Relaxed surfaces of NaZr6C2 (P-3m1)

Miller indices refer to the conventional cell with roughly a = 3.3 Å, c = 38.1 Å. A slab's termination, or an adsorbate's site, needn't be the most stable one. Unless it was free, the lattice is the bulk crystal's, which may come from another functional.

A (0001) slab (4 C, 2 Na and 12 Zr atoms, net moment 1.1 μB), relaxed in r2SCAN:
18
Lattice="3.3233 0 0 -1.6617 2.8781 0 0 0 50.0697" pbc="T T F"
Na 1.662 0.959 7.559
Zr 0 1.919 10.618
C 0 0 11.844
Zr 1.662 0.959 13.123
Zr 0 0 16.006
C 1.662 0.959 17.26
Zr 0 1.919 18.532
Zr 1.662 0.959 21.273
Zr 0 1.919 23.756
Zr 1.662 0.959 26.314
Zr 0 1.919 28.797
Zr 1.662 0.959 31.537
C 0 1.919 32.81
Zr 0 0 34.064
Zr 0 1.919 36.947
C 0 0 38.226
Zr 1.662 0.959 39.452
Na 0 1.919 42.511
